Relaxed point defects in Ba5Ta4O15 (P-3m1)

Each is one defect in a periodic cell, named by the atoms that it adds and removes. Nearby atoms may have rearranged, and its site needn't be the most stable one. Unless it was free, the lattice is the bulk crystal's, which may come from another functional.

Ba in place of one O atom (Ba16O44Ta12, charge +1, atomic moments summing to 0.8 μB), loosely relaxed in r2SCAN:
72
Lattice="8.6996 5.0227 0 0 10.0454 0 0 0 11.8501" pbc="T T T"
O 1.497 2.374 0.04
O 0.039 4.94 0.032
Ba 2.862 5.079 0.047
O 5.745 5.079 0
O 7.237 7.54 0.015
Ba 2.701 9.648 0.045
O 4.345 2.631 0.053
Ba 8.329 5.061 0.081
O 1.277 7.53 0.089
O 7.187 12.555 0.064
Ta 5.707 6.759 1.217
Ta 0.007 6.764 1.296
Ta 2.847 1.941 1.437
O 5.695 8.435 2.195
O 4.214 10.852 2.184
O 7.109 5.94 2.294
O 4.279 6.009 2.288
O 7.18 10.893 2.28
O 8.643 13.42 2.343
O 1.376 0.923 2.382
O 2.9 3.595 2.356
O 1.351 5.914 2.405
Ba 5.801 3.414 2.532
Ba 8.623 8.421 2.554
Ba 2.842 8.286 2.835
Ta 5.783 10.081 3.69
Ta 2.86 5.041 3.83
Ta 8.661 5.086 3.769
O 5.706 11.724 4.54
O 7.231 4.243 4.609
O 4.327 4.264 4.626
O 8.593 6.717 4.637
O 4.366 9.244 4.59
O 7.176 9.27 4.583
O 1.459 4.177 4.661
O 2.833 6.693 4.712
O 1.36 9.285 4.666
Ba 2.881 1.685 5.13
Ba 5.811 6.71 5.123
Ba 8.652 11.731 5.133
Ba 2.9 8.421 6.653
Ba 5.827 13.389 6.74
Ba 8.697 8.37 6.765
O 2.944 3.295 7.211
O 1.461 5.775 7.229
O 4.34 5.841 7.245
O 4.423 10.852 7.215
O 7.328 5.785 7.261
O 0.05 8.367 7.298
O 5.859 8.389 7.277
O 1.434 10.86 7.277
O 7.28 10.896 7.257
Ta 2.91 4.972 8.03
Ta 0.034 10.007 8.144
Ta 5.848 10.06 8.081
Ba 2.941 1.727 9.223
Ba 5.967 6.582 9.269
Ba 0.008 6.686 9.387
O 1.771 9.043 9.433
O 1.453 3.979 9.536
O 4.428 4.116 9.502
O 2.711 6.236 9.625
O 7.366 9.136 9.55
O 4.559 9.412 9.622
O 5.856 11.735 9.582
O 7.294 14.198 9.635
O 0.038 1.558 9.665
Ta 3.305 8.001 9.891
Ta 0.036 3.306 10.616
Ta 5.746 13.361 10.634
O 4.364 7.523 11.609
Ba 6.023 10.075 11.838

Ta in place of one O atom (Ba15O44Ta13, charge +1), loosely relaxed in r2SCAN:
72
Lattice="8.6996 5.0227 0 0 10.0454 0 0 0 11.8501" pbc="T T T"
O 5.712 4.988 0.027
Ba 8.672 5.019 0.002
O 4.275 7.537 -0.001
O 2.87 10.005 0.005
O 4.37 12.486 0.007
O 7.159 7.492 0.099
Ba 5.715 10.065 0.055
Ta 2.871 1.682 1.227
Ta 8.67 11.731 1.226
Ta 5.763 6.677 1.269
O 4.293 5.826 2.238
O 1.473 5.986 2.16
O 2.891 3.31 2.261
O 7.158 5.813 2.266
O 5.743 8.322 2.296
O 1.457 10.856 2.25
O 4.318 10.879 2.318
O 7.264 10.878 2.278
O 8.632 13.397 2.277
Ba 8.695 8.357 2.412
Ba 2.894 8.4 2.5
Ba 5.774 13.364 2.516
Ta 2.987 5.116 3.658
Ta 5.834 10.023 3.718
Ta 8.668 15.003 3.685
O 1.35 4.499 4.278
O 0.011 1.636 4.43
O 4.23 4.113 4.592
O 7.23 4.259 4.627
O 3.054 6.705 4.588
O 1.382 9.171 4.58
O 4.415 9.232 4.631
O 7.235 9.167 4.565
O 5.881 11.658 4.613
Ba 3.078 11.557 4.954
Ba 8.653 11.764 5.125
Ba 5.91 6.799 5.243
Ba 0.566 3.319 6.167
Ba 2.898 8.358 6.75
Ba 5.707 3.419 6.753
O 2.954 3.419 7.244
O 1.562 5.963 7.166
O 1.503 10.765 7.202
O 4.493 10.941 7.16
O 4.369 5.817 7.322
O 8.461 13.521 7.282
O 7.446 6.309 7.48
O 5.826 8.333 7.615
O 7.475 10.274 7.608
Ta 2.869 5.066 8.117
Ta 0.058 0.074 8.163
Ta 5.669 10.101 8.294
Ta 7.881 8.313 8.508
O 1.113 4.149 9.325
Ba 2.836 1.746 9.363
Ba 8.696 11.783 9.369
O 1.426 9.193 9.538
O 0.145 1.63 9.621
O 4.261 4.107 9.633
O 7.129 4.219 9.578
Ba 5.596 6.567 9.572
O 2.836 6.7 9.595
O 4.258 9.291 9.594
O 5.831 11.716 9.565
Ta 5.768 3.357 10.662
Ta 2.83 8.389 10.665
Ta 8.55 8.369 10.808
O 1.541 2.475 11.836
Ba 2.819 4.995 11.831
O 1.382 7.599 11.812
O 8.607 10.137 11.841
O 7.21 12.601 11.845

Ta in place of one O atom (Ba15O44Ta13, charge +3), loosely relaxed in r2SCAN:
72
Lattice="8.6996 5.0227 0 0 10.0454 0 0 0 11.8501" pbc="T T T"
O 5.805 5.01 0.004
O 1.461 7.517 0.001
O 4.38 7.548 0.022
O 2.939 10.031 0.029
O 4.378 12.511 0.029
O 7.248 12.519 0.026
Ta 2.87 1.682 1.207
Ta 5.809 6.624 1.181
Ta 0.065 6.716 1.179
O 1.445 0.85 2.241
O 2.882 3.332 2.241
O 1.438 5.862 2.243
O 7.231 5.853 2.246
O 4.392 5.88 2.267
O 0.003 8.313 2.266
O 5.876 8.343 2.297
O 7.309 10.826 2.306
O 4.251 10.923 2.413
Ba 0.043 3.312 2.468
Ba 5.799 3.366 2.522
Ba 2.882 8.349 2.523
Ta 5.827 10.028 3.276
Ta 2.875 5.007 3.712
Ta 8.696 5.036 3.713
O 1.426 4.215 4.563
O 4.287 4.156 4.565
O 2.899 6.649 4.572
O 8.658 6.687 4.563
O 4.486 9.174 4.634
O 1.441 9.264 4.566
O 5.854 11.603 4.634
O 7.287 14.236 4.571
Ba 2.799 1.728 5.064
Ba 5.782 6.558 5.066
Ba 0.096 6.762 5.068
Ta 5.808 10.019 5.855
Ba 0.107 3.284 6.814
Ba 5.805 3.449 6.77
Ba 2.809 8.294 6.771
O 5.767 8.425 7.183
O 7.247 10.744 7.178
O 4.467 10.906 7.215
O 2.895 3.369 7.277
O 4.346 5.81 7.284
O 7.303 5.847 7.284
O 1.51 5.856 7.286
O 1.456 10.818 7.279
O 8.68 13.408 7.287
Ta 2.913 5.006 8.141
Ta 0.015 10.032 8.138
Ta 5.817 10.031 8.403
Ba 2.886 1.677 9.339
Ba 0.038 6.691 9.33
Ba 5.815 6.654 9.33
O 0.016 1.69 9.589
O 4.379 4.136 9.612
O 1.427 4.168 9.59
O 2.937 6.718 9.608
O 1.491 9.181 9.612
O 4.344 9.199 9.574
O 7.271 9.173 9.553
O 5.828 11.719 9.578
O 7.236 14.194 9.609
Ta 0.029 3.323 10.638
Ta 2.906 8.356 10.635
Ta 5.813 13.387 10.637
O 1.462 2.5 11.841
Ba 2.912 5.004 11.847
O 7.256 7.529 11.844
Ba 0.014 10.031 11.847
Ba 5.813 10.03 11.81
O 8.689 10.03 11.845

Ta in place of one O atom (Ba15O44Ta13, charge +5), loosely relaxed in r2SCAN:
72
Lattice="8.6996 5.0227 0 0 10.0454 0 0 0 11.8501" pbc="T T T"
O 4.404 7.562 0.015
O 2.962 10.029 0.008
O 4.395 12.5 0.015
O 7.252 12.497 0.026
Ta 5.821 6.602 1.172
Ta 0.096 6.724 1.166
Ta 2.896 11.715 1.215
O 2.905 3.308 2.242
O 7.244 5.836 2.223
O 1.466 5.861 2.217
O 1.479 10.889 2.241
O 4.407 5.89 2.265
O 0.014 8.304 2.26
O 5.914 8.317 2.328
Ba 0.086 3.289 2.449
O 7.365 10.828 2.356
O 4.3 10.891 2.389
Ba 5.791 3.376 2.532
Ba 2.872 8.351 2.527
Ta 5.879 10.009 3.157
Ta 2.868 5.028 3.717
Ta 8.684 5.026 3.717
O 8.622 6.69 4.549
O 1.404 4.237 4.552
O 4.277 4.17 4.567
O 2.895 6.665 4.576
O 4.508 9.192 4.609
O 1.436 9.272 4.571
O 5.774 11.552 4.627
O 7.281 14.213 4.572
Ba 2.702 1.786 5.048
Ba 5.762 6.537 5.064
Ba 0.08 6.777 5.069
Ta 5.62 10.082 5.85
Ba 0.068 3.3 6.815
Ba 5.798 3.478 6.802
Ba 2.751 8.271 6.808
O 7.105 10.72 7.139
O 5.765 8.548 7.151
O 4.49 10.875 7.236
O 2.892 3.366 7.272
O 1.467 5.827 7.293
O 4.318 5.835 7.288
O 7.29 5.867 7.288
O 1.44 10.837 7.272
O 8.668 13.415 7.293
Ta 2.895 4.999 8.134
Ta 0.008 10.048 8.132
Ta 5.875 10.021 8.569
Ba 2.888 1.674 9.33
Ba 5.806 6.632 9.334
Ba 0.066 6.717 9.344
O 4.4 9.2 9.55
O 7.277 9.183 9.543
O 0.013 1.697 9.597
O 4.404 4.111 9.594
O 1.43 4.166 9.605
O 2.947 6.727 9.608
O 1.53 9.182 9.593
O 5.857 11.681 9.566
O 7.241 14.18 9.616
Ta 0.082 3.294 10.681
Ta 5.82 3.364 10.663
Ta 2.902 8.345 10.653
O 1.471 2.495 11.848
Ba 2.93 5.001 11.845
O 5.807 4.998 11.843
O 1.479 7.527 11.838
O 7.257 7.542 11.842
Ba 0.031 10.024 11.846
Ba 5.822 10.028 11.844
O 8.68 10.028 11.847

Ta in place of one O atom (Ba15O44Ta13, charge +7), loosely relaxed in r2SCAN:
72
Lattice="8.6996 5.0227 0 0 10.0454 0 0 0 11.8501" pbc="T T T"
O 5.801 5 0.002
O 1.466 7.532 0.004
O 4.399 7.571 0.009
O 2.973 10.034 0.009
O 4.39 12.489 0.01
O 7.237 12.49 0.006
Ta 2.834 1.704 1.143
Ta 5.81 6.623 1.177
Ta 0.061 6.711 1.176
O 2.905 3.29 2.236
O 1.438 5.854 2.225
O 7.241 5.854 2.223
O 1.497 10.894 2.236
O 4.406 5.897 2.267
O 5.908 8.365 2.28
O 7.292 10.776 2.262
O 4.335 10.886 2.33
O 8.686 13.311 2.269
Ba 0.075 3.296 2.415
Ba 5.802 3.42 2.512
Ba 2.83 8.319 2.513
Ta 5.756 10.06 3.108
Ta 2.854 5.012 3.718
Ta 8.672 5.053 3.718
O 1.36 4.261 4.547
O 8.58 6.723 4.544
O 4.249 4.103 4.556
O 2.928 6.654 4.573
O 4.866 9.079 4.595
O 1.459 9.322 4.556
O 6.2 11.303 4.593
O 7.288 14.216 4.575
Ba 2.63 1.817 5.038
Ba 5.735 6.462 5.081
Ba 0.171 6.856 5.085
Ta 5.638 10.129 6.034
Ba 0.126 3.27 6.895
Ba 5.817 3.526 6.855
Ba 2.748 8.258 6.856
O 4.377 10.872 7.122
O 5.802 8.567 7.16
O 7.079 10.757 7.164
O 2.901 3.37 7.274
O 1.459 5.825 7.304
O 4.314 5.852 7.298
O 7.282 5.865 7.301
O 1.43 10.853 7.274
O 8.675 13.418 7.3
Ta 0.007 0.005 8.139
Ta 2.894 5.003 8.139
Ta 5.868 10.001 8.685
Ba 2.866 1.686 9.332
Ba 5.798 6.61 9.354
Ba 0.069 6.732 9.354
O 4.378 9.201 9.521
O 5.816 11.687 9.526
O 0.002 1.707 9.594
O 4.391 4.117 9.602
O 1.413 4.155 9.591
O 2.933 6.736 9.613
O 1.523 9.192 9.603
O 7.27 9.185 9.561
O 7.222 14.174 9.61
Ta 0.076 3.296 10.684
Ta 5.808 3.392 10.681
Ta 2.86 8.331 10.68
O 1.468 2.494 11.836
Ba 2.919 5.023 11.845
O 7.257 7.545 11.835
Ba 0.003 10.015 11.845
Ba 5.817 10.027 11.83
O 8.686 10.022 11.83

Ta in place of one O atom (Ba15O44Ta13, charge -1), loosely relaxed in r2SCAN:
72
Lattice="8.6996 5.0227 0 0 10.0454 0 0 0 11.8501" pbc="T T T"
Ba 2.894 5.084 0.027
O 7.249 7.623 -0.001
O 1.43 7.723 0.08
O 4.342 7.712 0.062
Ta 2.881 9.33 0.937
Ta 2.892 1.746 1.008
Ta 0.018 6.719 1.24
Ta 5.77 6.723 1.239
O 1.461 10.689 2.133
O 4.295 10.658 2.134
O 7.217 5.845 2.194
O 7.255 10.868 2.198
O 1.408 5.845 2.325
O 4.381 5.858 2.317
O 2.898 3.309 2.421
O 5.849 8.296 2.365
O 8.638 13.315 2.362
Ba 0.009 3.327 2.459
Ba 5.781 13.376 2.461
Ba 2.909 8.004 3.147
Ta 0.003 10.017 3.668
Ta 5.797 10.016 3.672
Ta 2.89 4.805 3.794
O 0.002 1.639 4.483
O 7.235 4.255 4.542
O 7.262 9.276 4.542
O 5.787 11.687 4.481
O 4.347 4.075 4.642
O 1.447 4.062 4.652
O 1.355 9.231 4.695
O 4.445 9.232 4.707
O 2.887 6.406 4.848
Ba 5.848 6.656 5.119
Ba 2.896 11.646 5.074
Ba 8.647 11.684 5.118
Ba 0.016 3.346 6.75
Ba 5.773 3.343 6.747
Ba 2.897 8.36 6.858
O 1.38 0.876 7.218
O 2.902 3.418 7.248
O 7.238 5.886 7.239
O 5.862 8.432 7.213
O 4.392 10.905 7.226
O 7.234 10.926 7.23
O 8.634 13.454 7.203
O 1.455 5.884 7.304
O 4.317 5.908 7.301
Ta 8.667 5.04 8.073
Ta 2.894 5.057 8.147
Ta 5.819 10.067 8.077
Ba 2.89 1.72 9.272
Ba 5.793 6.733 9.344
Ba 8.694 11.759 9.342
O 1.415 9.232 9.422
O 4.376 9.235 9.436
O 1.415 4.154 9.535
O 4.366 4.162 9.54
O 7.222 4.226 9.534
O 8.661 6.762 9.544
O 7.269 9.258 9.536
O 5.811 11.785 9.545
O 2.874 6.561 9.668
Ta 2.896 8.459 10.411
Ta 5.8 3.388 10.591
Ta 8.687 8.411 10.586
O 1.4 2.609 11.815
O 4.386 2.626 11.829
O 0.058 5.135 11.782
O 5.734 5.137 11.78
Ba 8.618 5.077 11.773
Ba 5.862 10.099 11.782
O 7.227 12.631 11.846

Ta in place of one O atom (Ba15O44Ta13, charge +2, atomic moments summing to 0.8 μB), loosely relaxed in r2SCAN:
72
Lattice="8.6996 5.0227 0 0 10.0454 0 0 0 11.8501" pbc="T T T"
Ba 2.858 5.018 0.002
O 5.732 4.991 0.026
Ba 8.663 5.002 0
O 2.875 10.003 -0.001
Ba 5.717 10.062 0.049
O 4.36 12.491 0.005
O 7.177 7.512 0.062
Ta 2.89 1.678 1.241
Ta 8.672 11.744 1.239
Ta 5.76 6.679 1.278
O 4.309 5.832 2.238
O 1.475 5.992 2.157
O 1.455 10.862 2.226
O 2.887 3.314 2.25
O 7.175 5.847 2.256
O 5.758 8.325 2.286
O 4.318 10.889 2.314
O 7.27 10.874 2.266
O 8.632 13.394 2.276
Ba 0.005 3.345 2.438
Ba 2.898 8.404 2.503
Ba 5.78 13.37 2.519
Ta 2.989 5.118 3.664
Ta 5.845 10.027 3.724
Ta 8.677 15.022 3.687
O 1.35 4.512 4.282
O 0.055 1.648 4.435
O 4.225 4.105 4.589
O 7.229 4.288 4.617
O 3.065 6.707 4.587
O 1.383 9.171 4.57
O 4.417 9.241 4.621
O 7.239 9.167 4.572
O 5.895 11.664 4.61
Ba 3.07 11.559 4.969
Ba 8.659 11.784 5.12
Ba 5.906 6.801 5.235
Ba 0.565 3.347 6.172
Ba 5.701 3.42 6.746
Ba 2.895 8.351 6.742
O 1.548 5.952 7.174
O 1.499 10.765 7.21
O 4.5 10.934 7.152
O 2.94 3.416 7.263
O 4.364 5.813 7.314
O 8.453 13.524 7.278
O 7.454 6.329 7.468
O 5.81 8.319 7.593
O 7.488 10.214 7.665
Ta 2.875 5.073 8.116
Ta 0.053 0.072 8.161
Ta 5.647 10.081 8.298
Ta 7.843 8.274 8.5
O 1.034 4.133 9.337
Ba 2.828 1.74 9.362
Ba 8.693 11.789 9.369
O 1.419 9.196 9.538
O 0.075 1.618 9.649
O 4.249 4.116 9.641
O 7.111 4.211 9.567
Ba 5.58 6.56 9.569
O 2.833 6.692 9.597
O 4.247 9.276 9.578
O 5.821 11.704 9.565
Ta 5.766 3.35 10.656
Ta 2.823 8.391 10.668
Ta 8.61 8.359 10.866
O 1.538 2.487 11.805
O 4.293 7.533 11.844
O 1.383 7.593 11.808
O 8.639 10.108 11.835
O 7.21 12.582 11.838

Ta in place of one O atom (Ba15O44Ta13, charge +4, atomic moments summing to 0.5 μB), loosely relaxed in r2SCAN:
72
Lattice="8.6996 5.0227 0 0 10.0454 0 0 0 11.8501" pbc="T T T"
O 5.803 5.01 0.006
O 1.457 7.519 0.005
O 4.381 7.562 0.023
O 2.943 10.037 0.02
O 4.374 12.505 0.02
O 7.236 12.509 0.025
Ta 2.852 1.694 1.176
Ta 5.807 6.641 1.188
Ta 0.046 6.707 1.187
O 1.463 0.853 2.242
O 2.888 3.317 2.242
O 1.431 5.859 2.243
O 7.232 5.86 2.244
O 4.395 5.888 2.272
O 5.882 8.361 2.314
O 7.293 10.807 2.32
O 8.695 13.329 2.271
Ba 0.032 3.321 2.447
O 4.283 10.91 2.393
Ba 5.801 3.382 2.512
Ba 2.866 8.341 2.512
Ta 5.761 10.061 3.29
Ta 2.859 5.005 3.711
Ta 8.689 5.053 3.712
O 1.401 4.224 4.56
O 4.273 4.15 4.565
O 2.892 6.647 4.571
O 8.632 6.707 4.559
O 4.535 9.148 4.635
O 1.44 9.283 4.565
O 5.912 11.583 4.635
O 7.286 14.245 4.572
Ba 2.784 1.735 5.054
Ba 5.756 6.528 5.065
Ba 0.119 6.806 5.066
Ta 5.85 10.009 5.918
Ba 0.134 3.263 6.839
Ba 5.81 3.451 6.783
Ba 2.814 8.296 6.783
O 4.47 10.858 7.116
O 5.823 8.422 7.182
O 7.256 10.74 7.173
O 2.901 3.368 7.28
O 4.346 5.817 7.284
O 7.299 5.835 7.288
O 1.51 5.853 7.289
O 1.448 10.828 7.279
O 8.688 13.404 7.286
Ta 2.916 5.01 8.142
Ta 0.014 10.025 8.14
Ta 5.828 10.019 8.454
Ba 5.815 6.643 9.341
Ba 0.046 6.697 9.34
Ba 2.896 11.716 9.33
O 4.345 9.197 9.546
O 5.817 11.718 9.544
O 0.013 1.698 9.587
O 4.382 4.136 9.611
O 1.419 4.162 9.585
O 2.937 6.721 9.611
O 1.496 9.182 9.609
O 7.262 9.182 9.565
O 7.235 14.186 9.611
Ta 0.029 3.323 10.641
Ta 2.894 8.35 10.645
Ta 5.81 13.398 10.645
O 1.459 2.501 11.845
Ba 2.914 5.017 11.847
O 7.255 7.532 11.845
Ba 0.005 10.023 11.847
Ba 5.811 10.032 11.817
O 8.688 10.029 11.846

Ta in place of one O atom (Ba15O44Ta13, charge +6, atomic moments summing to 0.5 μB), loosely relaxed in r2SCAN:
72
Lattice="8.6996 5.0227 0 0 10.0454 0 0 0 11.8501" pbc="T T T"
O 4.398 7.563 0.014
O 2.965 10.03 0.007
O 4.388 12.495 0.007
O 7.241 12.488 0.015
Ta 2.859 1.689 1.169
Ta 5.816 6.613 1.174
Ta 0.073 6.711 1.173
O 2.913 3.29 2.243
O 7.245 5.85 2.223
O 1.448 5.854 2.223
O 1.5 10.886 2.243
O 4.407 5.89 2.264
O 5.898 8.341 2.316
O 7.317 10.799 2.316
O 4.352 10.873 2.329
O 8.695 13.315 2.264
Ba 0.073 3.297 2.446
Ba 5.798 3.395 2.519
Ba 2.851 8.335 2.518
Ta 5.807 10.032 3.157
Ta 2.87 5.02 3.719
Ta 8.68 5.036 3.718
O 4.273 4.141 4.564
O 1.397 4.243 4.552
O 2.916 6.661 4.572
O 8.616 6.701 4.55
O 4.621 9.19 4.611
O 1.443 9.284 4.563
O 5.943 11.481 4.61
O 7.282 14.221 4.573
Ba 2.682 1.792 5.043
Ba 5.755 6.524 5.067
Ba 0.12 6.809 5.067
Ta 5.652 10.123 5.948
Ba 0.095 3.286 6.842
Ba 5.812 3.512 6.82
Ba 2.757 8.267 6.82
O 5.81 8.559 7.157
O 4.432 10.827 7.194
O 7.085 10.768 7.156
O 2.912 3.365 7.272
O 1.461 5.817 7.294
O 4.314 5.851 7.29
O 7.285 5.861 7.294
O 1.434 10.852 7.271
O 8.682 13.418 7.291
Ta 2.896 5 8.133
Ta 0.011 10.049 8.133
Ta 5.865 10 8.631
Ba 2.876 1.68 9.33
Ba 5.803 6.616 9.343
Ba 0.065 6.723 9.343
O 4.393 9.192 9.543
O 5.828 11.678 9.543
O 0.006 1.699 9.599
O 4.399 4.117 9.598
O 1.423 4.156 9.599
O 2.937 6.728 9.61
O 1.528 9.188 9.597
O 7.277 9.185 9.552
O 7.233 14.172 9.611
Ta 0.077 3.295 10.68
Ta 5.813 3.375 10.669
Ta 2.877 8.333 10.669
O 1.471 2.49 11.846
Ba 2.924 5.011 11.845
O 5.808 4.998 11.848
O 1.468 7.526 11.848
O 7.255 7.546 11.84
Ba 0.015 10.016 11.846
Ba 5.819 10.027 11.841
O 8.683 10.021 11.84

Ta in place of one Ba atom (Ba14O45Ta13, charge +3), loosely relaxed in r2SCAN:
72
Lattice="8.6996 5.0227 0 0 10.0454 0 0 0 11.8501" pbc="T T T"
Ba 8.673 5.036 -0.001
O 0.001 5.064 0.022
O 7.215 7.509 0.022
O 5.781 5.033 0.058
O 1.433 7.54 0.061
O 4.27 2.562 0.196
O 2.814 10.088 0.196
Ta 2.851 1.7 1.178
Ta 5.841 6.748 1.204
Ta 8.675 11.658 1.207
O 5.569 8.411 2.103
O 7.094 11.066 2.099
O 4.243 5.817 2.297
O 8.688 13.503 2.298
O 1.151 1.255 2.356
O 2.396 3.4 2.361
O 1.275 5.901 2.418
O 7.118 5.974 2.412
Ba 5.839 3.374 2.495
Ba 2.896 8.324 2.494
O 4.197 10.968 2.465
Ta 0.51 3.061 3.302
Ta 5.822 10.034 3.487
Ta 2.993 5.077 3.649
Ta 0 9.941 3.647
O 7.596 9.019 3.668
O 4.272 4.106 4.54
O 1.486 9.328 4.535
O 0.091 1.759 4.582
O 1.431 4.054 4.593
O 4.657 9.105 4.576
O 6.039 11.509 4.574
O 7.321 4.262 4.655
O 2.861 6.601 4.652
Ba 0.043 6.667 5.161
Ba 5.85 6.673 5.163
Ba 3.093 11.609 5.229
Ba 2.945 8.331 6.797
Ba 5.858 13.378 6.799
Ba 0.065 3.311 7
O 2.92 3.353 7.287
O 1.498 5.797 7.279
O 4.351 5.815 7.276
O 7.33 5.853 7.28
O 0.04 8.393 7.278
O 5.833 8.396 7.293
O 7.246 10.839 7.291
O 1.457 10.862 7.286
O 4.409 10.85 7.307
Ta 2.934 4.994 8.138
Ta 0.043 10.032 8.139
Ta 5.83 10.029 8.162
Ba 0.005 6.696 9.358
Ba 5.803 6.693 9.357
Ba 2.922 11.708 9.369
O 1.383 4.175 9.576
O 7.18 4.205 9.561
O 2.85 6.746 9.563
O 8.679 6.759 9.579
O 4.278 9.219 9.637
O 7.253 9.205 9.634
O 5.756 11.773 9.637
O 4.32 4.186 9.662
O 1.433 9.231 9.662
Ta 0.011 3.344 10.648
Ta 5.837 3.393 10.627
Ta 2.878 8.316 10.627
O 1.471 2.502 11.8
Ba 2.873 5.039 11.848
O 4.279 7.492 11.831
Ba 5.789 10.05 11.798
O 7.252 12.64 11.83

Ta in place of one Ba atom (Ba14O45Ta13, charge +2, atomic moments summing to 0.7 μB), loosely relaxed in r2SCAN:
72
Lattice="8.6996 5.0227 0 0 10.0454 0 0 0 11.8501" pbc="T T T"
Ba 2.871 5.038 0.005
O 5.764 5.036 0.031
Ba 8.671 5.039 0.005
O 4.275 7.517 0.001
O 1.42 7.558 0.03
O 7.227 12.629 0.001
O 4.268 2.568 0.163
O 2.81 10.087 0.163
Ta 2.875 1.688 1.184
Ta 5.839 6.734 1.213
Ta 8.687 11.666 1.212
O 5.641 8.399 2.15
O 7.146 11.005 2.15
O 1.185 1.219 2.348
O 2.438 3.386 2.349
O 4.261 5.828 2.284
O 8.684 13.486 2.284
O 7.111 5.898 2.368
O 1.348 5.959 2.366
O 4.176 10.982 2.425
Ba 2.925 8.356 2.501
Ba 5.825 13.378 2.501
Ta 0.564 3.023 3.249
Ta 5.945 9.961 3.592
Ta 2.984 5.097 3.668
Ta 8.677 14.958 3.668
O 7.561 9.028 4.052
O 4.275 4.118 4.54
O 1.411 4.195 4.541
O 8.672 6.726 4.541
O 1.471 9.307 4.54
O 4.616 9.121 4.582
O 6.009 11.533 4.58
O 2.911 6.638 4.651
O 7.306 14.251 4.651
Ba 0.04 6.665 5.153
Ba 5.847 6.68 5.153
Ba 3.104 11.602 5.182
Ba 2.944 8.34 6.792
Ba 5.849 13.373 6.792
Ba 0.049 3.321 6.918
O 2.908 3.361 7.266
O 1.494 5.813 7.28
O 4.342 5.818 7.281
O 7.312 5.845 7.279
O 0.033 8.399 7.282
O 5.826 8.4 7.296
O 7.238 10.847 7.295
O 1.443 10.87 7.264
O 4.402 10.852 7.31
Ta 2.923 4.992 8.136
Ta 0.038 10.042 8.136
Ta 5.826 10.031 8.172
Ba 0.002 6.696 9.361
Ba 5.801 6.696 9.361
Ba 2.914 11.712 9.361
O 1.383 4.177 9.565
O 4.318 4.178 9.642
O 7.184 4.197 9.57
O 2.857 6.748 9.57
O 8.674 6.76 9.565
O 1.441 9.24 9.641
O 4.286 9.224 9.639
O 7.242 9.214 9.633
O 5.754 11.767 9.639
Ta 0.012 3.342 10.647
Ta 5.826 3.39 10.632
Ta 2.878 8.328 10.632
O 1.452 2.51 11.78
O 0.004 5.09 11.842
O 7.193 7.497 11.841
Ba 5.803 10.043 11.828
